Relaxed structures from a DFT study of an adlayer of CH3C on W(110)

They can include metastable forms and reference structures, such as a clean host or a free molecule. Learned potentials proposed many of the starting structures, and made any amorphous part.

A slab (C32H48W64), relaxed in rev-vdW-DF2 with the first 32 atoms held:
144
Lattice="10.9878 0 0 -3.6626 10.3594 0 0 0 25" pbc="T T F"
W 0 0 6
W 2.747 0 6
W 5.494 0 6
W 8.241 0 6
W -0.916 2.59 6
W 1.831 2.59 6
W 4.578 2.59 6
W 7.325 2.59 6
W -1.831 5.18 6
W 0.916 5.18 6
W 3.663 5.18 6
W 6.41 5.18 6
W -2.747 7.769 6
W 0 7.769 6
W 2.747 7.769 6
W 5.494 7.769 6
W 0.916 1.295 8.243
W 3.663 1.295 8.243
W 6.41 1.295 8.243
W 9.156 1.295 8.243
W 0 3.885 8.243
W 2.747 3.885 8.243
W 5.494 3.885 8.243
W 8.241 3.885 8.243
W -0.916 6.475 8.243
W 1.831 6.475 8.243
W 4.578 6.475 8.243
W 7.325 6.475 8.243
W -1.831 9.064 8.243
W 0.916 9.064 8.243
W 3.663 9.064 8.243
W 6.41 9.064 8.243
W 2.684 7.739 10.424
W 5.423 7.737 10.421
W 8.176 7.736 10.397
W -0.009 0.045 10.463
W 2.784 0.021 10.492
W 5.493 0.032 10.521
W 8.245 0.044 10.473
W -0.846 2.605 10.545
W 1.897 2.617 10.484
W 7.382 2.617 10.536
W -1.819 5.179 10.465
W 0.923 5.196 10.468
W 3.677 5.194 10.479
W 6.406 5.174 10.51
W -0.056 7.761 10.463
W 4.656 2.613 10.558
W 3.391 8.924 12.549
W -2.133 8.971 12.538
W 6.162 8.879 12.564
W 7.265 6.431 12.747
W 1.51 1.398 12.78
W 0.209 3.942 12.817
W 8.448 3.941 12.822
W 2.948 3.956 12.756
W -0.984 6.45 12.802
W 1.748 6.483 12.775
W 0.513 8.899 12.828
W 4.502 6.446 12.853
W 4.162 1.38 12.982
W 7.028 1.476 13.003
W 5.643 3.916 12.992
W 9.887 1.436 13.113
C 1.971 10.293 13.22
C 4.784 10.305 13.239
C -3.49 10.189 13.543
C -0.915 10.148 13.788
C -2.323 7.491 14.031
C 1.689 4.8 14.101
C 3.108 7.37 14.121
C 5.901 7.481 14.104
C 2.841 2.39 14.174
C -1.097 4.814 14.165
C 7.17 4.867 14.162
C 0.272 7.358 14.245
C 0.297 2.461 14.331
C 8.469 2.46 14.287
C 4.371 4.884 14.311
C 5.737 2.378 14.4
H 3.507 9.339 14.628
C 1.411 10.155 14.604
C 4.138 10.222 14.567
H 7.14 0.732 14.819
H 0.807 9.232 14.769
H 4.403 0.625 14.886
C 6.934 10.322 14.901
H 9.875 0.832 14.986
H 6.336 9.468 15.144
C -1.222 10.197 15.254
H 2.152 10.135 15.396
H 4.804 10.19 15.425
H 1.833 0.698 15.465
C 1.432 5.15 15.485
H 0.456 5.57 15.509
C -2.642 7.692 15.454
C 3.067 2.562 15.611
C -1.367 4.918 15.619
C 6.854 5.019 15.595
C 5.656 7.655 15.584
C 2.945 7.829 15.561
H 7.676 8.524 15.614
H -1.788 9.346 15.561
H 0.303 0.161 15.706
H 4.042 2.991 15.66
H 6.018 5.678 15.654
H 2.024 8.356 15.704
C 0.362 2.36 15.843
C 8.47 2.402 15.791
C 4.186 4.941 15.815
H 2.097 5.917 15.824
H 4.78 7.105 15.845
C 0.191 7.53 15.767
C 5.737 2.006 15.91
H 8.756 4.354 15.87
H -1.626 5.927 15.903
H 7.864 6.821 15.866
H 6.538 4.09 16.042
H 3.694 8.495 15.978
H 5.426 8.663 15.951
H -0.379 10.258 15.957
H 2.411 3.244 16.122
H -1.806 7.871 16.121
H -0.006 8.549 16.115
H 6.576 1.381 16.226
H 8.419 1.39 16.227
H 3.105 1.668 16.236
H 1.265 1.915 16.246
H 9.376 2.807 16.198
H 3.202 4.698 16.152
H -0.58 6.915 16.212
H 4.872 1.455 16.276
H -0.41 1.752 16.305
H 7.68 2.964 16.27
H 0.289 3.318 16.348
H 1.445 4.383 16.261
H -0.614 4.594 16.336
H 7.586 5.413 16.3
H 4.372 5.902 16.292
H 2.938 7.019 16.298
H 1.045 7.204 16.34
H 6.408 7.307 16.283
H 4.831 4.273 16.381
H 5.772 2.862 16.597

A slab (C32H48W64), relaxed in rev-vdW-DF2 with the first 32 atoms held:
144
Lattice="10.9878 0 0 -3.6626 10.3594 0 0 0 25" pbc="T T F"
W 0 0 6
W 2.747 0 6
W 5.494 0 6
W 8.241 0 6
W -0.916 2.59 6
W 1.831 2.59 6
W 4.578 2.59 6
W 7.325 2.59 6
W -1.831 5.18 6
W 0.916 5.18 6
W 3.663 5.18 6
W 6.41 5.18 6
W -2.747 7.769 6
W 0 7.769 6
W 2.747 7.769 6
W 5.494 7.769 6
W 0.916 1.295 8.243
W 3.663 1.295 8.243
W 6.41 1.295 8.243
W 9.156 1.295 8.243
W 0 3.885 8.243
W 2.747 3.885 8.243
W 5.494 3.885 8.243
W 8.241 3.885 8.243
W -0.916 6.475 8.243
W 1.831 6.475 8.243
W 4.578 6.475 8.243
W 7.325 6.475 8.243
W -1.831 9.064 8.243
W 0.916 9.064 8.243
W 3.663 9.064 8.243
W 6.41 9.064 8.243
W 8.224 0.066 10.436
W 7.326 2.663 10.425
W 6.435 5.242 10.441
W 7.31 10.342 10.441
W 1.818 2.534 10.455
W -0.914 2.587 10.477
W 4.572 2.559 10.459
W 0.923 5.135 10.538
W -1.81 5.176 10.497
W 2.72 7.785 10.522
W 5.493 7.832 10.452
W 8.242 7.75 10.476
W -0.928 10.307 10.476
W 1.805 10.343 10.479
W 3.678 5.174 10.566
W 0.032 7.739 10.584
W 6.4 1.614 12.59
W 0.886 1.085 12.69
W 2.789 3.266 12.735
W 5.586 4.16 12.693
W 3.646 9.406 12.671
W 3.777 0.751 12.817
W 9.148 1.328 12.784
W 8.289 3.933 12.77
W 7.349 6.54 12.821
W 4.55 6.937 12.755
W -1.772 8.885 12.765
W 6.377 9.099 12.761
W 0.054 3.671 12.882
C 3.723 5.08 12.855
W -0.871 6.303 12.859
W 1.823 5.955 12.962
W 0.996 8.524 13.354
C 1.999 10.336 13.629
C 4.804 2.539 13.761
C 2.964 7.689 13.933
C -3.024 9.843 14.036
C 2.387 1.596 14.057
C 7.795 2.215 14.058
C -0.386 2.047 14.17
C -1.202 4.591 14.179
C 7.081 4.85 14.178
C 4.343 5.253 14.208
C -2.197 7.185 14.184
C 6.036 7.572 14.184
C 4.931 10.066 14.177
C 1.593 4.319 14.258
H 5.342 4.716 14.425
C -0.554 9.505 14.354
H 4.753 6.279 14.491
C 0.527 6.827 14.473
H 3.701 4.965 15.025
C 1.912 9.977 15.036
C 4.548 2.724 15.236
H 1.348 8.995 15.181
H 10.356 0.281 15.324
H 3.543 3.077 15.331
C 7.23 2.154 15.415
C 3.182 7.636 15.44
H 2.86 9.715 15.443
C 7.42 9.872 15.381
C 1.996 1.718 15.463
H 1.342 2.554 15.505
H 6.462 2.884 15.469
H 6.738 1.215 15.615
C -1.389 4.695 15.627
C -2.122 7.512 15.618
H 6.902 8.967 15.601
H 5.046 0.296 15.689
C -0.571 2.225 15.656
C 1.892 4.438 15.74
C 6.919 4.899 15.682
C 5.927 7.399 15.688
H 4 8.291 15.67
C 4.853 10.231 15.694
H 1.424 0.88 15.78
H 5.117 3.486 15.767
H 3.472 6.654 15.828
C -0.568 9.767 15.847
H 4.641 1.826 15.855
H 9.371 2.38 15.854
H -1.829 5.625 15.899
H -1.104 7.65 15.909
H -2.61 8.424 15.871
H 8.831 0.853 16.009
H -0.066 3.096 16.042
H 2.441 5.351 15.969
H 5.357 6.53 16.016
C 0.581 6.795 15.991
H 3.455 0.392 16.118
H 8.966 3.93 16.051
H 5.888 4.908 16.066
H 7.361 5.781 16.107
H 2.38 7.956 16.09
H 2.746 1.868 16.244
H 2.507 3.671 16.206
H 7.388 4.09 16.221
H -0.465 4.628 16.188
H 6.888 7.31 16.171
H 5.435 8.191 16.235
H 3.903 10.099 16.215
H -0.251 1.446 16.347
H 7.873 2.349 16.291
H 5.51 9.597 16.275
H -1.524 9.671 16.342
H -2.987 10.083 16.295
H 1.022 4.467 16.404
H 1.498 6.413 16.404
H 8.458 6.816 16.362
H 0.085 9.112 16.425
H -0.194 6.221 16.485
H 0.538 7.782 16.455
